Relaxed crystal structures

Li3Ni9BC2 (P-62m), relaxed in r2SCAN:
{"group": "P-62m", "cell": {"a": 8.232, "c": 2.543}, "sites": [["Li", "3f", 0.354, 0, 0], ["Ni", "3f", 0.8164, 0, 0], ["Ni", "6k", 0.1656, 0.6771, 0.5], ["B", "1b", 0, 0, 0.5], ["C", "2c", "1/3", "2/3", 0]]}

HfNi3B2 (P6222), relaxed in r2SCAN:
{"group": "P6_222", "cell": {"a": 4.893, "c": 8.819}, "sites": [["Hf", "3a", 0, 0, 0], ["Ni", "6f", 0.5, 0, 0.2054], ["Ni", "3d", 0.5, 0, 0.5], ["B", "6i", 0.3878, 0.7756, 0]]}

HfNi2OsB2 (P6222), relaxed in r2SCAN:
{"group": "P6_222", "cell": {"a": 4.992, "c": 9.048}, "sites": [["Hf", "3a", 0, 0, 0], ["Ni", "6f", 0.5, 0, 0.2002], ["Os", "3d", 0.5, 0, 0.5], ["B", "6i", 0.3825, 0.765, 0]]}

Hf3Ni4Os3B2 (R3m), relaxed in r2SCAN:
{"group": "R3m", "cell": {"a": 5.16, "c": 20.898}, "sites": [["Hf", "3a", 0, 0, 0], ["Hf", "3a", 0, 0, 0.1449], ["Hf", "3a", 0, 0, 0.8539], ["Ni", "3a", 0, 0, 0.5038], ["Os", "9b", 0.4981, 0.5019, 0.0713], ["Ni", "9b", 0.4995, 0.5005, 0.9294], ["B", "3a", 0, 0, 0.3278], ["B", "3a", 0, 0, 0.6615]]}

HfReNi2B2 (P6222), relaxed in r2SCAN:
{"group": "P6_222", "cell": {"a": 5.017, "c": 9.097}, "sites": [["Hf", "3a", 0, 0, 0], ["Ni", "6f", 0.5, 0, 0.2004], ["Re", "3d", 0.5, 0, 0.5], ["B", "6i", 0.3848, 0.7696, 0]]}

HfNi2IrB2 (P6222), relaxed in r2SCAN:
{"group": "P6_222", "cell": {"a": 4.995, "c": 9.023}, "sites": [["Hf", "3a", 0, 0, 0], ["Ni", "6f", 0.5, 0, 0.202], ["Ir", "3d", 0.5, 0, 0.5], ["B", "6i", 0.3868, 0.7736, 0]]}
